Relaxed structures from a DFT study of Ta on Pt's site at the coherent twin boundary on (111) in Pt (Fm-3m)

They can include metastable forms and reference structures, such as a clean host or a free molecule. Learned potentials proposed many of the starting structures, and made any amorphous part.

A guest at one site (Pt191Ta), relaxed in r2SCAN:
192
Lattice="8.3613 -4.8274 0 0 9.6548 0 0 0 36.4897" pbc="T T T"
Pt 5.574 -3.218 2.228
Pt 1.398 -0.805 2.243
Pt 4.176 -0.805 2.243
Pt 6.958 -0.799 2.22
Pt 0.002 1.613 2.243
Pt 5.572 1.613 2.243
Pt 1.391 4.019 2.243
Pt 4.183 4.019 2.243
Pt 6.978 4.029 2.22
Pt 0 6.437 2.228
Pt 2.787 6.425 2.22
Pt 2.787 1.609 2.263
Pt 5.58 -1.611 4.505
Pt 8.36 -1.608 4.507
Pt 1.393 0.804 4.541
Pt 4.181 0.804 4.541
Pt 6.972 0.801 4.505
Pt 2.787 3.219 4.541
Pt 5.575 3.219 4.507
Pt 8.356 3.217 4.505
Pt 1.395 5.637 4.505
Pt 4.179 5.637 4.505
Pt 6.964 5.628 4.505
Pt 2.787 8.044 4.507
Pt 4.186 -2.395 6.783
Pt 6.981 -2.428 6.783
Pt 2.787 0.022 6.839
Pt 5.601 -0.016 6.782
Pt 1.413 2.403 6.839
Pt 4.161 2.403 6.839
Pt 6.954 2.4 6.783
Pt 0.019 4.823 6.783
Pt 5.555 4.823 6.783
Pt 8.334 4.812 6.782
Pt 2.787 4.859 6.782
Pt 1.388 7.26 6.783
Pt 5.574 -3.218 9.085
Pt 1.399 -0.775 9.085
Pt 4.175 -0.775 9.085
Pt 6.98 -0.812 9.085
Pt 0.028 1.6 9.085
Ta 2.787 1.609 9.085
Pt 5.546 1.6 9.085
Pt 1.416 4.003 9.085
Pt 4.158 4.003 9.085
Pt 6.956 4.016 9.085
Pt 0 6.437 9.085
Pt 2.787 6.451 9.085
Pt 2.787 0.022 11.332
Pt 1.413 2.403 11.332
Pt 4.161 2.403 11.332
Pt 4.186 -2.395 11.388
Pt 6.981 -2.428 11.388
Pt 5.601 -0.016 11.389
Pt 6.954 2.4 11.388
Pt 0.019 4.823 11.388
Pt 5.555 4.823 11.388
Pt 8.334 4.812 11.389
Pt 2.787 4.859 11.389
Pt 1.388 7.26 11.388
Pt 1.393 0.804 13.629
Pt 4.181 0.804 13.629
Pt 2.787 3.219 13.629
Pt 5.58 -1.611 13.666
Pt 8.36 -1.608 13.663
Pt 6.972 0.801 13.666
Pt 5.575 3.219 13.663
Pt 8.356 3.217 13.666
Pt 1.395 5.637 13.666
Pt 4.179 5.637 13.666
Pt 6.964 5.628 13.666
Pt 2.787 8.044 13.663
Pt 5.574 -3.218 15.942
Pt 1.398 -0.805 15.928
Pt 4.176 -0.805 15.928
Pt 0.002 1.613 15.928
Pt 2.787 1.609 15.907
Pt 5.572 1.613 15.928
Pt 1.391 4.019 15.928
Pt 4.183 4.019 15.928
Pt 0 6.437 15.942
Pt 6.958 -0.799 15.95
Pt 6.978 4.029 15.95
Pt 2.787 6.425 15.95
Pt 4.181 -2.413 18.215
Pt 6.969 -2.414 18.215
Pt 0.003 0.002 18.211
Pt 2.787 0.002 18.199
Pt 5.571 0.002 18.211
Pt 1.395 2.413 18.199
Pt 4.179 2.413 18.199
Pt 6.967 2.413 18.215
Pt 0.001 4.827 18.215
Pt 2.787 4.824 18.211
Pt 5.573 4.827 18.215
Pt 1.393 7.242 18.215
Pt 2.787 -1.608 20.485
Pt 5.575 -1.609 20.489
Pt 1.393 0.804 20.477
Pt 4.181 0.804 20.477
Pt 6.968 0.804 20.489
Pt 0.001 3.218 20.485
Pt 2.787 3.219 20.477
Pt 5.573 3.218 20.485
Pt 8.36 3.218 20.489
Pt 1.394 5.633 20.489
Pt 4.18 5.633 20.489
Pt 6.967 5.631 20.489
Pt 2.787 1.609 22.75
Pt 5.574 -3.218 22.763
Pt 1.393 -0.803 22.758
Pt 4.181 -0.803 22.758
Pt 6.969 -0.805 22.761
Pt 0.001 1.608 22.758
Pt 5.573 1.608 22.758
Pt 1.395 4.022 22.758
Pt 4.179 4.022 22.758
Pt 6.966 4.022 22.761
Pt 0 6.437 22.763
Pt 2.787 6.438 22.761
Pt 4.181 -2.413 25.031
Pt 6.969 -2.414 25.031
Pt 0 0 25.029
Pt 2.787 0.001 25.027
Pt 5.574 0 25.029
Pt 1.395 2.413 25.027
Pt 4.179 2.413 25.027
Pt 6.967 2.413 25.031
Pt 0.001 4.827 25.031
Pt 2.787 4.828 25.029
Pt 5.573 4.827 25.031
Pt 1.393 7.242 25.031
Pt 6.968 -4.022 27.33
Pt 2.787 -1.61 27.33
Pt 5.574 -1.609 27.33
Pt 1.394 0.805 27.33
Pt 4.181 0.805 27.33
Pt 6.967 0.805 27.33
Pt -0.001 3.219 27.33
Pt 2.787 3.218 27.33
Pt 5.575 3.219 27.33
Pt 1.393 5.631 27.33
Pt 4.181 5.631 27.33
Pt 0.001 8.046 27.33
Pt 4.181 -2.413 29.63
Pt 6.969 -2.414 29.63
Pt 0 0 29.631
Pt 2.787 0.001 29.633
Pt 5.574 0 29.631
Pt 1.395 2.413 29.633
Pt 4.179 2.413 29.633
Pt 6.967 2.413 29.63
Pt 0.001 4.827 29.63
Pt 2.787 4.828 29.631
Pt 5.573 4.827 29.63
Pt 1.393 7.242 29.63
Pt 5.574 -3.218 31.897
Pt 1.393 -0.803 31.903
Pt 4.181 -0.803 31.903
Pt 6.969 -0.805 31.899
Pt 0.001 1.608 31.903
Pt 2.787 1.609 31.91
Pt 5.573 1.608 31.903
Pt 1.395 4.022 31.903
Pt 4.179 4.022 31.903
Pt 6.966 4.022 31.899
Pt 0 6.437 31.897
Pt 2.787 6.438 31.899
Pt 2.787 -1.608 34.175
Pt 5.575 -1.609 34.171
Pt 1.393 0.804 34.183
Pt 4.181 0.804 34.183
Pt 6.968 0.804 34.171
Pt 0.001 3.218 34.175
Pt 2.787 3.219 34.183
Pt 5.573 3.218 34.175
Pt 8.36 3.218 34.171
Pt 1.394 5.633 34.171
Pt 4.18 5.633 34.171
Pt 6.967 5.631 34.171
Pt 4.181 -2.413 36.446
Pt 6.969 -2.414 36.446
Pt 0.003 0.002 36.449
Pt 5.571 0.002 36.449
Pt 6.967 2.413 36.446
Pt 0.001 4.827 36.446
Pt 2.787 4.824 36.449
Pt 5.573 4.827 36.446
Pt 1.393 7.242 36.446
Pt 2.787 0.002 36.461
Pt 1.395 2.413 36.461
Pt 4.179 2.413 36.461

A guest at one site (Pt191Ta), relaxed in r2SCAN:
192
Lattice="8.3613 -4.8274 0 0 9.6548 0 0 0 36.4897" pbc="T T T"
Pt 5.571 -3.217 2.233
Pt 4.186 -0.808 2.231
Pt 6.968 -0.799 2.231
Pt 2.79 1.611 2.233
Pt 5.569 1.607 2.231
Pt 1.393 4.029 2.231
Pt 4.176 4.02 2.231
Pt 0 6.433 2.233
Pt 2.792 6.434 2.231
Pt 1.395 -0.805 2.266
Pt 0 1.611 2.266
Pt 6.966 4.022 2.266
Pt 2.816 -1.626 4.507
Pt 5.598 -1.617 4.514
Pt 4.162 0.787 4.514
Pt 6.962 0.83 4.514
Pt 2.763 3.21 4.514
Pt 5.545 3.202 4.507
Pt 0 3.251 4.507
Pt 4.2 5.615 4.514
Pt 1.399 5.657 4.514
Pt 6.99 -4.036 4.559
Pt 1.371 0.791 4.559
Pt 0 8.072 4.559
Pt 4.188 -2.418 6.778
Pt 6.989 -2.442 6.789
Ta 0 0 6.826
Pt 2.752 -0.004 6.789
Pt 5.574 0 6.77
Pt 1.373 2.385 6.789
Pt 4.173 2.409 6.778
Pt 6.982 2.446 6.789
Pt 0 4.836 6.778
Pt 2.787 4.827 6.77
Pt 5.609 4.823 6.789
Pt 1.379 7.274 6.789
Pt 5.553 -3.206 9.096
Pt 1.395 -0.805 9.062
Pt 4.177 -0.794 9.073
Pt 6.96 -0.813 9.073
Pt 0 1.61 9.062
Pt 2.808 1.621 9.096
Pt 5.585 1.607 9.073
Pt 1.401 4.014 9.073
Pt 4.184 4.034 9.073
Pt 6.967 4.022 9.062
Pt 0 6.412 9.096
Pt 2.776 6.434 9.073
Pt 4.172 -2.409 11.385
Pt 6.964 -2.418 11.387
Pt 0 0 11.382
Pt 2.786 0.005 11.387
Pt 5.574 0 11.383
Pt 1.397 2.41 11.387
Pt 4.189 2.419 11.385
Pt 6.973 2.413 11.387
Pt 0 4.818 11.385
Pt 2.787 4.827 11.383
Pt 5.576 4.832 11.387
Pt 1.388 7.24 11.387
Pt 6.965 -4.022 13.657
Pt 2.784 -1.608 13.655
Pt 5.569 -1.607 13.663
Pt 1.396 0.806 13.657
Pt 4.185 0.808 13.663
Pt 6.969 0.799 13.663
Pt 0 3.215 13.655
Pt 2.793 3.22 13.663
Pt 5.577 3.22 13.655
Pt 1.393 5.626 13.663
Pt 4.176 5.636 13.663
Pt 0 8.043 13.657
Pt 5.573 -3.218 15.935
Pt 1.393 -0.804 15.93
Pt 4.179 -0.804 15.935
Pt 6.968 -0.807 15.935
Pt 0 1.608 15.93
Pt 2.788 1.61 15.935
Pt 5.576 1.61 15.935
Pt 1.393 4.021 15.935
Pt 4.183 4.024 15.935
Pt 6.968 4.023 15.93
Pt 0 6.435 15.935
Pt 2.785 6.438 15.935
Pt 4.181 -2.414 18.21
Pt 6.968 -2.414 18.208
Pt 0 0 18.207
Pt 2.787 0 18.208
Pt 5.574 0 18.211
Pt 1.393 2.414 18.208
Pt 4.18 2.413 18.21
Pt 6.967 2.414 18.208
Pt 0 4.828 18.21
Pt 2.787 4.827 18.211
Pt 5.574 4.827 18.208
Pt 1.394 7.241 18.208
Pt 6.968 -4.023 20.483
Pt 2.787 -1.609 20.484
Pt 5.575 -1.609 20.485
Pt 1.393 0.804 20.483
Pt 4.18 0.804 20.485
Pt 6.968 0.805 20.485
Pt 0 3.218 20.484
Pt 2.787 3.218 20.485
Pt 5.574 3.218 20.484
Pt 1.394 5.633 20.485
Pt 4.181 5.632 20.485
Pt 0 8.046 20.483
Pt 5.575 -3.219 22.758
Pt 1.393 -0.804 22.758
Pt 4.18 -0.805 22.758
Pt 6.968 -0.805 22.758
Pt 0 1.609 22.758
Pt 2.787 1.609 22.758
Pt 5.574 1.609 22.758
Pt 1.393 4.023 22.758
Pt 4.181 4.023 22.758
Pt 6.968 4.023 22.758
Pt 0 6.437 22.758
Pt 2.787 6.437 22.758
Pt 4.18 -2.414 25.028
Pt 6.968 -2.414 25.029
Pt 0 0 25.031
Pt 2.786 0 25.029
Pt 5.574 0 25.028
Pt 1.393 2.413 25.029
Pt 4.181 2.414 25.028
Pt 6.968 2.414 25.029
Pt 0 4.827 25.028
Pt 2.787 4.827 25.028
Pt 5.575 4.827 25.029
Pt 1.393 7.242 25.029
Pt 6.968 -4.023 27.332
Pt 2.787 -1.609 27.33
Pt 5.574 -1.609 27.327
Pt 1.394 0.805 27.332
Pt 4.181 0.804 27.327
Pt 6.968 0.805 27.327
Pt 0 3.218 27.33
Pt 2.787 3.218 27.327
Pt 5.574 3.218 27.33
Pt 1.394 5.632 27.327
Pt 4.181 5.632 27.327
Pt 0 8.046 27.332
Pt 4.182 -2.415 29.628
Pt 6.969 -2.414 29.631
Pt 0 0 29.638
Pt 2.786 -0.001 29.631
Pt 5.574 0 29.626
Pt 1.392 2.413 29.631
Pt 4.179 2.413 29.628
Pt 6.967 2.415 29.631
Pt 0 4.829 29.628
Pt 2.787 4.827 29.626
Pt 5.575 4.826 29.631
Pt 1.394 7.242 29.631
Pt 5.575 -3.219 31.9
Pt 1.394 -0.805 31.908
Pt 4.181 -0.805 31.897
Pt 6.968 -0.804 31.897
Pt 0 1.61 31.908
Pt 2.786 1.609 31.9
Pt 5.574 1.609 31.897
Pt 1.393 4.024 31.897
Pt 4.18 4.022 31.897
Pt 6.967 4.023 31.908
Pt 0 6.438 31.9
Pt 2.788 6.436 31.897
Pt 6.969 -4.024 34.183
Pt 2.785 -1.608 34.174
Pt 5.576 -1.609 34.17
Pt 1.392 0.804 34.183
Pt 4.18 0.803 34.17
Pt 6.967 0.806 34.17
Pt 0 3.216 34.174
Pt 2.786 3.218 34.17
Pt 5.576 3.219 34.174
Pt 1.394 5.633 34.17
Pt 4.181 5.631 34.17
Pt 0 8.047 34.183
Pt 4.172 -2.409 36.435
Pt 5.574 0 36.444
Pt 4.19 2.419 36.435
Pt 0 4.817 36.435
Pt 2.787 4.827 36.444
Pt 6.966 -2.418 36.456
Pt 0 0 36.476
Pt 2.785 0.003 36.456
Pt 1.395 2.41 36.456
Pt 6.972 2.414 36.456
Pt 5.577 4.831 36.456
Pt 1.389 7.242 36.456

A guest at one site (Pt191Ta), relaxed in r2SCAN:
192
Lattice="8.3613 -4.8274 0 0 9.6548 0 0 0 36.4897" pbc="T T T"
Pt 4.208 -0.82 2.232
Pt 6.988 -0.81 2.242
Pt 5.559 1.594 2.242
Pt 8.356 1.63 2.242
Pt 4.16 4.017 2.242
Pt 6.94 4.007 2.232
Pt 1.394 4.055 2.232
Pt 5.59 6.422 2.242
Pt 2.792 6.457 2.242
Pt 1.394 -0.782 2.274
Pt 0.02 1.598 2.274
Pt 2.768 1.598 2.274
Pt 7.003 -4.023 4.514
Pt 2.77 -1.579 4.514
Pt 5.575 -1.609 4.513
Ta 1.394 0.805 4.523
Pt 4.146 0.804 4.514
Pt 6.968 0.805 4.513
Pt 0.018 3.188 4.514
Pt 2.769 3.188 4.514
Pt 5.574 3.218 4.513
Pt 1.394 5.633 4.513
Pt 4.181 5.632 4.513
Pt 0.017 8.076 4.514
Pt 6.941 -2.398 6.791
Pt 0.018 0.01 6.755
Pt 2.769 0.01 6.755
Pt 5.56 0.014 6.781
Pt 8.356 -0.019 6.781
Pt 1.394 2.393 6.755
Pt 4.207 2.429 6.791
Pt 6.987 2.419 6.781
Pt 2.793 4.808 6.781
Pt 5.588 4.842 6.781
Pt 1.394 7.21 6.791
Pt 4.161 7.246 6.781
Pt 1.394 -0.804 9.066
Pt 4.207 -0.82 9.095
Pt 6.979 -0.804 9.094
Pt 0.001 1.609 9.066
Pt 2.786 1.609 9.066
Pt 5.569 1.599 9.094
Pt 8.355 1.619 9.094
Pt 4.169 4.023 9.094
Pt 6.941 4.008 9.095
Pt 1.394 4.053 9.095
Pt 2.793 6.446 9.094
Pt 5.58 6.426 9.094
Pt 6.972 -2.416 11.387
Pt 0 0 11.375
Pt 2.787 0 11.375
Pt 5.577 0 11.399
Pt 8.36 0.002 11.399
Pt 1.394 2.414 11.375
Pt 4.176 2.411 11.387
Pt 6.966 2.412 11.399
Pt 2.788 4.83 11.399
Pt 5.572 4.827 11.399
Pt 1.394 7.246 11.387
Pt 4.182 7.239 11.399
Pt 1.394 0.805 13.648
Pt 6.97 -4.024 13.658
Pt 2.787 -1.607 13.658
Pt 5.577 -1.611 13.665
Pt 4.179 0.804 13.658
Pt 6.968 0.805 13.668
Pt 0.002 3.217 13.658
Pt 2.785 3.217 13.658
Pt 5.572 3.217 13.665
Pt 1.394 5.635 13.665
Pt 4.181 5.632 13.668
Pt 0 8.048 13.658
Pt 5.575 -3.218 15.936
Pt 1.394 -0.804 15.93
Pt 4.18 -0.804 15.934
Pt 6.968 -0.805 15.936
Pt 0.001 1.609 15.93
Pt 2.786 1.609 15.93
Pt 5.574 1.609 15.936
Pt 1.394 4.022 15.934
Pt 4.18 4.022 15.936
Pt 6.969 4.023 15.934
Pt 0 6.437 15.936
Pt 2.787 6.437 15.936
Pt 4.181 -2.414 18.21
Pt 6.969 -2.414 18.209
Pt 0 0 18.207
Pt 2.787 0 18.207
Pt 5.574 0 18.21
Pt 1.394 2.413 18.207
Pt 4.18 2.413 18.209
Pt 6.968 2.414 18.21
Pt 0 4.827 18.21
Pt 2.787 4.827 18.21
Pt 5.574 4.827 18.21
Pt 1.394 7.242 18.209
Pt 6.968 -4.023 20.484
Pt 2.787 -1.609 20.484
Pt 5.575 -1.609 20.484
Pt 1.394 0.805 20.483
Pt 4.18 0.804 20.484
Pt 6.968 0.805 20.485
Pt 0 3.218 20.484
Pt 2.787 3.218 20.484
Pt 5.574 3.218 20.484
Pt 1.394 5.632 20.484
Pt 4.181 5.632 20.485
Pt 0 8.046 20.484
Pt 5.575 -3.218 22.757
Pt 1.394 -0.804 22.758
Pt 4.181 -0.805 22.758
Pt 6.968 -0.805 22.757
Pt 0 1.609 22.758
Pt 2.787 1.609 22.758
Pt 5.574 1.609 22.757
Pt 1.394 4.023 22.758
Pt 4.18 4.023 22.757
Pt 6.968 4.023 22.758
Pt 0 6.437 22.757
Pt 2.787 6.437 22.757
Pt 4.18 -2.413 25.027
Pt 6.968 -2.414 25.028
Pt 0.001 0 25.03
Pt 2.786 0 25.03
Pt 5.574 0 25.027
Pt 1.394 2.413 25.03
Pt 4.18 2.413 25.028
Pt 6.968 2.414 25.027
Pt 0 4.827 25.027
Pt 2.787 4.827 25.027
Pt 5.575 4.827 25.027
Pt 1.394 7.242 25.028
Pt 6.968 -4.023 27.329
Pt 2.787 -1.609 27.329
Pt 5.575 -1.609 27.326
Pt 1.394 0.805 27.335
Pt 4.18 0.804 27.329
Pt 6.968 0.805 27.325
Pt 0 3.218 27.329
Pt 2.787 3.218 27.329
Pt 5.574 3.218 27.326
Pt 1.394 5.633 27.326
Pt 4.181 5.632 27.325
Pt 0 8.046 27.329
Pt 4.181 -2.414 29.626
Pt 6.968 -2.414 29.628
Pt 0 0 29.635
Pt 2.787 0 29.635
Pt 5.575 0 29.626
Pt 1.394 2.414 29.635
Pt 4.18 2.413 29.628
Pt 6.967 2.414 29.626
Pt 0 4.828 29.626
Pt 2.787 4.828 29.626
Pt 5.574 4.827 29.626
Pt 1.394 7.242 29.628
Pt 5.575 -3.219 31.895
Pt 1.394 -0.803 31.907
Pt 4.178 -0.803 31.898
Pt 6.969 -0.805 31.895
Pt 0.001 1.609 31.907
Pt 2.786 1.609 31.907
Pt 5.574 1.608 31.895
Pt 1.394 4.02 31.898
Pt 4.18 4.023 31.895
Pt 6.97 4.024 31.898
Pt 0 6.437 31.895
Pt 2.788 6.437 31.895
Pt 6.97 -4.019 34.178
Pt 5.565 -1.604 34.158
Pt 8.359 -1.613 34.178
Pt 1.394 0.805 34.195
Pt 4.179 0.808 34.178
Pt 6.968 0.805 34.168
Pt 2.789 3.215 34.178
Pt 5.584 3.224 34.158
Pt 1.394 5.621 34.158
Pt 4.181 5.632 34.168
Pt 0.004 8.046 34.178
Pt 2.783 8.046 34.178
Pt 4.185 -2.416 36.445
Pt 6.962 -2.411 36.444
Pt 5.579 -0.002 36.445
Pt 4.186 2.417 36.444
Pt 6.963 2.411 36.445
Pt 0 4.832 36.445
Pt 2.787 4.832 36.445
Pt 5.57 4.825 36.445
Pt 1.394 7.235 36.444
Pt 2.789 -0.001 36.473
Pt 1.394 2.416 36.473
Pt 8.359 4.826 36.473

A guest at one site (Pt191Ta), relaxed in r2SCAN:
192
Lattice="8.3613 -4.8274 0 0 9.6548 0 0 0 36.4897" pbc="T T T"
Pt 5.574 -3.218 2.239
Pt 1.411 -0.775 2.238
Pt 4.163 -0.775 2.238
Pt 6.967 -0.804 2.239
Pt 0.034 1.61 2.238
Ta 2.787 1.609 2.237
Pt 5.54 1.61 2.238
Pt 1.41 3.993 2.238
Pt 4.164 3.993 2.238
Pt 6.969 4.023 2.239
Pt 0 6.437 2.239
Pt 2.787 6.436 2.239
Pt 6.984 -4.007 4.511
Pt 5.552 -1.603 4.511
Pt 8.333 -1.593 4.521
Pt 1.414 0.816 4.477
Pt 4.161 0.816 4.477
Pt 6.952 0.82 4.511
Pt 2.787 3.195 4.477
Pt 5.602 3.234 4.521
Pt 1.388 5.61 4.511
Pt 4.186 5.61 4.511
Pt 2.787 8.013 4.521
Pt 0.022 8.052 4.511
Pt 6.962 -2.41 6.793
Pt 2.787 -0.004 6.764
Pt 5.577 -0.002 6.793
Pt 8.355 0.003 6.793
Pt 1.39 2.416 6.764
Pt 4.184 2.416 6.764
Pt 6.974 2.418 6.793
Pt 2.787 4.831 6.793
Pt 5.581 4.831 6.793
Pt 8.359 4.826 6.793
Pt 1.394 7.234 6.793
Pt 4.18 7.234 6.793
Pt 5.574 -3.218 9.094
Pt 1.386 -0.799 9.084
Pt 4.188 -0.799 9.084
Pt 6.987 -0.816 9.106
Pt 0.001 1.6 9.084
Pt 2.787 1.609 9.064
Pt 5.573 1.6 9.084
Pt 1.403 4.026 9.084
Pt 4.172 4.026 9.084
Pt 6.948 4.011 9.106
Pt 0 6.437 9.094
Pt 2.787 6.459 9.106
Pt 4.183 -2.409 11.395
Pt 6.97 -2.418 11.395
Pt 2.787 0.002 11.38
Pt 5.576 -0.001 11.391
Pt 1.395 2.413 11.38
Pt 4.179 2.413 11.38
Pt 6.965 2.41 11.395
Pt 0.005 4.827 11.395
Pt 2.787 4.83 11.391
Pt 5.569 4.827 11.395
Pt 8.359 4.826 11.391
Pt 1.391 7.246 11.395
Pt 6.968 -4.023 13.662
Pt 2.787 -1.607 13.661
Pt 5.574 -1.609 13.662
Pt 1.394 0.805 13.655
Pt 4.18 0.805 13.655
Pt 6.967 0.804 13.662
Pt 0.002 3.217 13.661
Pt 2.787 3.217 13.655
Pt 5.573 3.217 13.661
Pt 1.394 5.632 13.662
Pt 4.18 5.632 13.662
Pt 0 8.046 13.662
Pt 5.574 -3.218 15.935
Pt 1.394 -0.804 15.933
Pt 4.18 -0.804 15.933
Pt 6.968 -0.805 15.934
Pt 0.001 1.609 15.933
Pt 2.787 1.609 15.93
Pt 5.573 1.609 15.933
Pt 1.394 4.022 15.933
Pt 4.18 4.022 15.933
Pt 6.968 4.023 15.934
Pt 0 6.437 15.935
Pt 2.787 6.437 15.934
Pt 4.181 -2.414 18.209
Pt 6.968 -2.414 18.209
Pt 0 0 18.208
Pt 2.787 0 18.208
Pt 5.574 0 18.208
Pt 1.394 2.414 18.208
Pt 4.18 2.414 18.208
Pt 6.968 2.414 18.209
Pt 0 4.827 18.209
Pt 2.787 4.827 18.208
Pt 5.574 4.827 18.209
Pt 1.394 7.241 18.209
Pt 6.968 -4.023 20.484
Pt 2.787 -1.608 20.484
Pt 5.575 -1.609 20.484
Pt 1.394 0.805 20.484
Pt 4.18 0.805 20.484
Pt 6.968 0.804 20.484
Pt 0.001 3.218 20.484
Pt 2.787 3.218 20.484
Pt 5.574 3.218 20.484
Pt 1.394 5.632 20.484
Pt 4.18 5.632 20.484
Pt 0 8.046 20.484
Pt 5.574 -3.218 22.756
Pt 1.394 -0.804 22.757
Pt 4.18 -0.804 22.757
Pt 6.967 -0.804 22.757
Pt 0.001 1.609 22.757
Pt 2.787 1.609 22.76
Pt 5.574 1.609 22.757
Pt 1.394 4.022 22.757
Pt 4.181 4.022 22.757
Pt 6.968 4.023 22.757
Pt 0 6.437 22.756
Pt 2.787 6.436 22.757
Pt 4.18 -2.414 25.025
Pt 6.968 -2.413 25.025
Pt 0.002 0.001 25.027
Pt 2.787 0.001 25.031
Pt 5.572 0.001 25.027
Pt 1.394 2.413 25.031
Pt 4.18 2.413 25.031
Pt 6.968 2.414 25.025
Pt 0 4.827 25.025
Pt 2.787 4.825 25.027
Pt 5.575 4.827 25.025
Pt 1.394 7.241 25.025
Pt 6.967 -4.023 27.324
Pt 2.787 -1.609 27.327
Pt 5.575 -1.61 27.324
Pt 1.393 0.804 27.335
Pt 4.181 0.804 27.335
Pt 6.968 0.804 27.324
Pt 0 3.218 27.327
Pt 2.787 3.219 27.335
Pt 5.574 3.218 27.327
Pt 1.393 5.633 27.324
Pt 4.181 5.633 27.324
Pt 0 8.045 27.324
Pt 4.181 -2.412 29.624
Pt 6.969 -2.415 29.624
Pt 0.002 0.001 29.627
Pt 2.787 0.001 29.636
Pt 5.572 0.001 29.627
Pt 1.395 2.413 29.636
Pt 4.18 2.413 29.636
Pt 6.967 2.413 29.624
Pt 0.001 4.827 29.624
Pt 2.787 4.825 29.627
Pt 5.573 4.827 29.624
Pt 1.393 7.242 29.624
Pt 5.574 -3.218 31.893
Pt 1.398 -0.805 31.904
Pt 4.176 -0.805 31.904
Pt 6.958 -0.799 31.883
Pt 0.002 1.613 31.904
Pt 2.787 1.609 31.92
Pt 5.572 1.613 31.904
Pt 1.391 4.019 31.904
Pt 4.183 4.019 31.904
Pt 6.977 4.028 31.883
Pt 0 6.437 31.893
Pt 2.787 6.426 31.883
Pt 5.579 -1.612 34.169
Pt 8.356 -1.606 34.168
Pt 1.391 0.803 34.196
Pt 4.183 0.803 34.196
Pt 6.973 0.802 34.169
Pt 2.787 3.221 34.196
Pt 5.58 3.221 34.168
Pt 8.357 3.215 34.169
Pt 1.393 5.637 34.169
Pt 4.181 5.637 34.169
Pt 6.963 5.629 34.169
Pt 2.787 8.039 34.168
Pt 5.602 -0.016 36.445
Pt 8.334 4.812 36.445
Pt 2.787 4.859 36.445
Pt 4.186 -2.393 36.456
Pt 6.983 -2.429 36.456
Pt 2.787 0.022 36.486
Pt 1.412 2.403 36.486
Pt 4.162 2.403 36.486
Pt 6.953 2.399 36.456
Pt 0.02 4.822 36.456
Pt 5.554 4.822 36.456
Pt 1.388 7.261 36.456
